Relaxed structures: Pm-3m Ti3InN(111) on P63mc AlN(0001)A

1 cell of Ti3InN(111) on 4 of AlN(0001)A, with [1-10] along [11-20]; the film is strained by +5.0% and +5.0% in the plane and −4.6% along its normal. The learned potential PET-MAD placed the film on the substrate, for up to three pairs of terminations. DFT then relaxed up to 6 Å on each side of the interface, with the rest of the substrate held and the rest of the film rigid, and the same atoms of each slab alone.

The interface (36 Al, 5 In, 41 N and 15 Ti atoms), relaxed in r2SCAN+rVV10:
97
Lattice="6.2031 0 0 -3.1016 5.3721 0 0 0 46.08" pbc="T T F"
N 1.55 0.866 6.722
N -0.026 3.592 6.721
N 3.122 3.594 6.718
Al -1.552 4.475 7.168
Al 0.213 1.912 7.255
Al 2.885 1.915 7.254
Al 1.548 4.227 7.254
N -0.023 1.776 9.109
N 3.123 1.777 9.108
N -1.551 4.476 9.137
N 1.55 4.501 9.108
Al 1.55 0.866 9.683
Al 4.651 0.894 9.709
Al -0.026 3.595 9.683
Al 3.126 3.595 9.683
N 1.551 0.895 11.58
N 4.652 0.895 11.58
N 0 3.581 11.58
N 3.102 3.581 11.58
Al 0 1.791 12.168
Al 3.102 1.791 12.168
Al -1.551 4.477 12.168
Al 1.551 4.477 12.168
N 0 1.791 14.066
N 3.102 1.791 14.066
N -1.551 4.477 14.066
N 1.551 4.477 14.066
Al 1.551 0.895 14.654
Al 4.652 0.895 14.654
Al 0 3.581 14.654
Al 3.102 3.581 14.654
N 1.551 0.895 16.552
N 4.652 0.895 16.552
N 0 3.581 16.552
N 3.102 3.581 16.552
Al 0 1.791 17.14
Al 3.102 1.791 17.14
Al -1.551 4.477 17.14
Al 1.551 4.477 17.14
N 0 1.791 19.038
N 3.102 1.791 19.038
N -1.551 4.477 19.038
N 1.551 4.477 19.038
Al 1.551 0.895 19.626
Al 4.652 0.895 19.626
Al 0 3.581 19.626
Al 3.102 3.581 19.626
N 1.551 0.895 21.524
N 4.652 0.895 21.524
N 0 3.581 21.524
N 3.102 3.581 21.524
Al 0 1.791 22.112
Al 3.102 1.791 22.112
Al -1.551 4.477 22.112
Al 1.551 4.477 22.112
N 0 1.791 24.015
N 3.102 1.792 24.016
N -1.552 4.476 24.016
N 1.552 4.476 24.016
Al 1.553 0.894 24.591
Al 4.65 0.894 24.591
Al 0 3.584 24.591
Al 3.102 3.581 24.613
N 1.547 0.897 26.495
N 4.657 0.898 26.496
N 0 3.577 26.496
N 3.102 3.581 26.523
Al 0.001 1.79 27.056
Al 3.102 1.766 27.127
Al -1.529 4.489 27.127
Al 1.529 4.489 27.127
N 0.002 1.789 28.937
Ti 1.633 0.847 29.608
Ti 4.572 0.847 29.605
In 3.104 3.579 29.622
Ti 0.002 3.675 29.604
N 0.001 5.371 30.803
In 0.001 1.791 31.946
Ti 3.102 1.792 31.944
Ti -1.551 4.473 31.943
Ti 1.555 4.475 31.942
N 3.1 3.582 33.097
In 3.102 0.001 34.249
Ti 4.649 2.687 34.247
Ti 0.002 0.003 34.251
Ti 1.548 2.687 34.254
N -0.002 1.795 35.398
Ti 1.538 0.908 36.548
In 3.103 3.589 36.51
Ti 4.664 0.905 36.553
Ti 0.002 3.571 36.551
N 3.102 0.005 37.683
In 0 1.798 38.937
Ti 3.099 1.764 38.876
Ti -1.526 4.497 38.87
Ti 1.52 4.499 38.874
N 3.1 3.585 39.481

The strained slab of Pm-3m Ti3InN(111) alone (5 In, 5 N and 15 Ti atoms), relaxed in r2SCAN+rVV10:
25
Lattice="6.2031 0 0 -3.1016 5.3721 0 0 0 24" pbc="T T F"
In 3.113 3.577 6.926
Ti 1.643 0.843 7.265
Ti 4.574 0.838 7.265
Ti 0.007 3.678 7.268
N 0.007 5.369 8.394
In 0.009 1.786 9.442
Ti 3.11 1.804 9.481
Ti -1.558 4.462 9.481
Ti 1.577 4.46 9.479
N 3.11 3.575 10.646
Ti -1.541 2.677 11.788
Ti 1.561 2.678 11.794
Ti -3.087 5.366 11.791
In 0.013 5.364 11.79
N 0.011 1.786 12.939
Ti 1.551 0.899 14.089
Ti 4.676 0.896 14.094
Ti 0.015 3.562 14.092
In 3.116 3.58 14.05
N 0.014 5.368 15.224
Ti 3.112 1.755 16.416
Ti -1.513 4.487 16.41
Ti 1.533 4.489 16.415
In 0.013 1.788 16.478
N 3.113 3.576 17.022

The interface (36 Al, 5 In, 41 N and 15 Ti atoms), relaxed in r2SCAN+rVV10:
97
Lattice="6.2031 0 0 -3.1016 5.3721 0 0 0 46.08" pbc="T T F"
N 1.55 0.866 6.786
N -0.026 3.592 6.786
N 3.122 3.594 6.783
Al -1.552 4.475 7.233
Al 0.213 1.912 7.319
Al 2.885 1.915 7.318
Al 1.548 4.227 7.318
N -0.023 1.776 9.174
N 3.123 1.777 9.172
N -1.551 4.476 9.202
N 1.55 4.501 9.172
Al 1.55 0.866 9.748
Al -0.026 3.595 9.748
Al 3.126 3.595 9.748
Al 4.651 0.894 9.774
N 1.551 0.895 11.645
N 4.652 0.895 11.645
N 0 3.581 11.645
N 3.102 3.581 11.645
Al 0 1.791 12.233
Al 3.102 1.791 12.233
Al -1.551 4.477 12.233
Al 1.551 4.477 12.233
N 0 1.791 14.131
N 3.102 1.791 14.131
N -1.551 4.477 14.131
N 1.551 4.477 14.131
Al 1.551 0.895 14.719
Al 4.652 0.895 14.719
Al 0 3.581 14.719
Al 3.102 3.581 14.719
N 1.551 0.895 16.616
N 4.652 0.895 16.616
N 0 3.581 16.616
N 3.102 3.581 16.616
Al 0 1.791 17.205
Al 3.102 1.791 17.205
Al -1.551 4.477 17.205
Al 1.551 4.477 17.205
N 0 1.791 19.102
N 3.102 1.791 19.102
N -1.551 4.477 19.102
N 1.551 4.477 19.102
Al 1.551 0.895 19.691
Al 4.652 0.895 19.691
Al 0 3.581 19.691
Al 3.102 3.581 19.691
N 1.551 0.895 21.588
N 4.652 0.895 21.588
N 0 3.581 21.588
N 3.102 3.581 21.588
Al 0 1.791 22.177
Al 3.102 1.791 22.177
Al -1.551 4.477 22.177
Al 1.551 4.477 22.177
N -0.004 1.788 24.09
N 3.102 1.794 24.077
N -1.554 4.474 24.073
N 1.555 4.474 24.077
Al 1.558 0.89 24.653
Al 4.641 0.888 24.667
Al 0 3.59 24.653
Al 3.103 3.582 24.67
N 1.558 0.884 26.547
N -0.005 3.591 26.546
N 4.627 0.88 26.576
N 3.111 3.586 26.59
Al -0.003 1.787 27.065
Al 3.076 1.794 27.196
Al -1.538 4.482 27.189
Al 1.542 4.452 27.197
N 0.026 1.804 28.898
N -1.517 4.494 29.086
Ti 1.522 1.03 29.817
Ti 0.104 3.487 29.819
In 4.519 0.818 29.875
Ti 3.072 3.564 29.871
N 1.592 2.708 31.077
Ti 3.224 1.871 32.197
In -1.438 4.544 32.215
Ti 1.683 4.542 32.197
Ti 0.092 1.842 32.305
N 4.739 0.952 33.406
Ti 0.129 0.083 34.547
In 1.684 2.77 34.549
Ti 3.232 0.084 34.553
Ti -1.417 2.772 34.55
N -1.42 4.563 35.682
Ti 1.681 0.953 36.85
Ti 0.106 3.682 36.848
In 4.788 0.984 36.891
Ti 3.255 3.684 36.851
N 1.681 2.777 37.841
Ti 0.276 1.96 39.098
Ti 3.09 1.965 39.096
Ti 1.684 4.398 39.099
In -1.411 4.568 39.359

The strained slab of Pm-3m Ti3InN(111) alone (5 In, 5 N and 15 Ti atoms), relaxed in r2SCAN+rVV10:
25
Lattice="6.2031 0 0 -3.1016 5.3721 0 0 0 23.04" pbc="T T F"
N -1.424 4.528 6.526
In 4.778 0.947 6.951
Ti 1.679 0.987 7.106
Ti 0.16 3.613 7.107
Ti 3.194 3.612 7.106
N 1.679 2.736 8.255
Ti 0.12 1.835 9.417
Ti 3.239 1.837 9.419
In -1.423 4.529 9.427
Ti 1.678 4.538 9.417
N 4.776 0.949 10.591
Ti 0.123 0.052 11.728
Ti 3.226 0.052 11.734
Ti -1.423 2.741 11.731
In 1.678 2.739 11.73
N -1.426 4.532 12.863
Ti 1.675 0.922 14.031
Ti 0.1 3.65 14.028
Ti 3.249 3.653 14.031
In 4.782 0.953 14.072
N 1.675 2.745 15.021
Ti 0.27 1.929 16.279
Ti 3.084 1.934 16.276
Ti 1.678 4.367 16.28
In -1.417 4.536 16.539

The interface (36 Al, 5 In, 41 N and 15 Ti atoms), relaxed in r2SCAN+rVV10:
97
Lattice="6.2031 0 0 -3.1016 5.3721 0 0 0 46.08" pbc="T T F"
Al 4.652 2.683 6.527
N 4.652 1.018 7.368
N -0.111 3.517 7.372
N 3.21 3.516 7.371
N 1.548 0.893 7.613
Al 1.549 4.474 7.77
Al 0.085 1.739 8.129
Al 3.015 1.738 8.129
Al -1.552 4.575 8.129
N 1.549 4.475 9.786
N -0.009 1.795 9.992
N 3.11 1.794 9.992
N -1.552 4.465 9.992
Al 1.55 0.893 10.546
Al 4.651 0.88 10.529
Al 0.01 3.589 10.528
Al 3.088 3.586 10.526
N 1.551 0.895 12.422
N 4.652 0.895 12.422
N 0 3.581 12.422
N 3.102 3.581 12.422
Al 0 1.791 13.011
Al 3.102 1.791 13.011
Al -1.551 4.477 13.011
Al 1.551 4.477 13.011
N 0 1.791 14.908
N 3.102 1.791 14.908
N -1.551 4.477 14.908
N 1.551 4.477 14.908
Al 1.551 0.895 15.497
Al 4.652 0.895 15.497
Al 0 3.581 15.497
Al 3.102 3.581 15.497
N 1.551 0.895 17.394
N 4.652 0.895 17.394
N 0 3.581 17.394
N 3.102 3.581 17.394
Al 0 1.791 17.983
Al 3.102 1.791 17.983
Al -1.551 4.477 17.983
Al 1.551 4.477 17.983
N 0 1.791 19.88
N 3.102 1.791 19.88
N -1.551 4.477 19.88
N 1.551 4.477 19.88
Al 1.551 0.895 20.469
Al 4.652 0.895 20.469
Al 0 3.581 20.469
Al 3.102 3.581 20.469
N 1.551 0.895 22.366
N 4.652 0.895 22.366
N 0 3.581 22.366
N 3.102 3.581 22.366
Al -0.013 1.798 22.972
Al 3.112 1.785 22.95
Al -1.541 4.47 22.95
Al 1.541 4.482 22.959
N 3.121 1.771 24.839
N -1.524 4.47 24.839
N 1.534 4.487 24.844
N -0.02 1.802 24.895
Al 1.555 0.893 25.34
Al 3.088 3.589 25.387
Al 4.649 0.859 25.532
Al 0.03 3.603 25.532
N 1.551 0.895 27.225
N 3.134 3.563 27.178
N 4.635 0.923 27.487
N -0.032 3.583 27.487
Al 3.045 1.863 27.681
Al -1.641 4.49 27.681
Al 0.043 1.766 27.767
Ti 4.574 0.75 29.522
Ti 0.088 3.723 29.522
Ti 1.697 0.811 29.875
In 3.158 3.55 29.885
N 0.082 5.325 30.977
In 0.048 1.765 31.992
Ti 1.634 4.431 32.088
Ti 3.206 1.738 32.189
Ti -1.45 4.412 32.189
N 3.151 3.554 33.28
Ti -1.492 2.653 34.421
Ti 1.61 2.653 34.428
Ti -3.038 5.341 34.425
In 0.062 5.339 34.424
N 0.06 1.761 35.573
Ti 1.6 0.874 36.722
Ti 4.725 0.871 36.727
Ti 0.064 3.537 36.726
In 3.165 3.555 36.684
N 0.063 5.343 37.858
Ti 3.161 1.73 39.05
Ti -1.464 4.463 39.044
Ti 1.582 4.464 39.049
In 0.062 1.764 39.111
N 3.162 3.551 39.655
